Relaxed point defects in In3Te2 (R-3m)

Each is one defect in a periodic cell, named by the atoms that it adds and removes. Nearby atoms may have rearranged, and its site needn't be the most stable one. Unless it was free, the lattice is the bulk crystal's, which may come from another functional.

One interstitial He atom (HeIn39Te26), relaxed in r2SCAN with the lattice free:
66
Lattice="-6.5822 -6.3337 9.3278 -8.7763 2.5335 -9.3278 0 0 -27.9833" pbc="T T T"
Te -6.589 1.264 -29.941
In -8.776 0 -27.983
In -4.389 -0.003 -27.977
Te -10.962 -1.258 -26.026
Te -6.594 -1.264 -26.026
Te -2.262 -1.237 -25.981
Te -8.773 2.522 -26.026
In -13.157 -2.52 -24.307
In -8.78 -2.529 -24.308
In -4.403 -2.534 -24.307
In -6.585 1.261 -24.308
In -10.982 -3.784 -22.324
In -6.587 -3.796 -22.322
In -8.776 0 -22.315
In -4.396 -0.018 -22.324
Te -8.802 -5.064 -20.617
Te -10.975 -1.261 -20.601
Te -6.585 -1.274 -20.601
Te -2.188 -1.271 -20.613
In -6.591 -6.244 -18.682
In -13.159 -2.542 -18.65
In -4.383 -2.525 -18.65
In -8.784 -2.53 -18.647
In -6.581 1.258 -18.647
Te -10.98 -3.804 -16.695
Te -6.583 -3.786 -16.68
Te -8.776 0 -16.687
Te -4.38 -0.006 -16.695
In -8.786 -5.067 -14.972
In -10.969 -1.277 -14.983
In -6.574 -1.26 -14.983
In -2.188 -1.266 -14.98
In -6.58 -6.327 -13.001
In -13.165 -2.54 -12.994
In -8.773 -2.541 -13.01
In -4.382 -2.531 -12.994
In -6.577 1.273 -13.01
Te -8.776 0 -11.399
Te -15.351 -3.799 -11.273
Te -10.96 -3.824 -11.289
Te -6.582 -3.811 -11.288
Te -4.373 0.021 -11.289
In -11.044 -1.319 -9.355
In -6.5 -1.304 -9.355
In -8.773 -5.067 -9.321
In -2.187 -1.261 -9.32
He -8.776 0 -8.538
Te -13.177 -2.542 -7.352
Te -4.375 -2.54 -7.352
Te -8.768 -2.607 -7.325
Te -6.523 1.311 -7.325
In -6.574 -3.813 -5.652
In -10.965 -3.809 -5.644
In -8.776 0 -5.637
In -4.383 0.009 -5.644
In -8.757 -5.065 -3.668
In -10.978 -1.268 -3.673
In -6.577 -1.273 -3.673
In -2.202 -1.266 -3.682
Te -13.155 -2.528 -1.96
Te -8.776 -2.526 -1.958
Te -4.398 -2.528 -1.96
In -10.972 -3.798 0.007
In -6.592 -3.8 0.005
Te -8.775 -5.057 1.961
In -6.592 -6.33 3.672
